Relaxed crystal structures

CdIn2SiN4 (I-42m), relaxed in r2SCAN:
{"group": "I-42m", "cell": {"a": 4.918, "c": 8.995}, "sites": [["Cd", "2a", 0, 0, 0], ["In", "4d", 0, 0.5, 0.25], ["Si", "2b", 0, 0, 0.5], ["N", "8i", 0.2058, 0.2058, 0.3867]]}

HgIn2GeN4 (I-42m), relaxed in r2SCAN:
{"group": "I-42m", "cell": {"a": 5.004, "c": 9.281}, "sites": [["Hg", "2a", 0, 0, 0], ["In", "4d", 0, 0.5, 0.25], ["Ge", "2b", 0, 0, 0.5], ["N", "8i", 0.211, 0.211, 0.3795]]}

CdIn2SnN4 (I-42m), relaxed in r2SCAN:
{"group": "I-42m", "cell": {"a": 5.039, "c": 9.832}, "sites": [["Cd", "2a", 0, 0, 0], ["In", "4d", 0, 0.5, 0.25], ["Sn", "2b", 0, 0, 0.5], ["N", "8i", 0.2332, 0.2332, 0.3743]]}

CdGa2SiN4 (I-42m), relaxed in r2SCAN:
{"group": "I-42m", "cell": {"a": 4.654, "c": 8.55}, "sites": [["Cd", "2a", 0, 0, 0], ["Ga", "4d", 0, 0.5, 0.25], ["Si", "2b", 0, 0, 0.5], ["N", "8i", 0.2081, 0.2081, 0.3725]]}
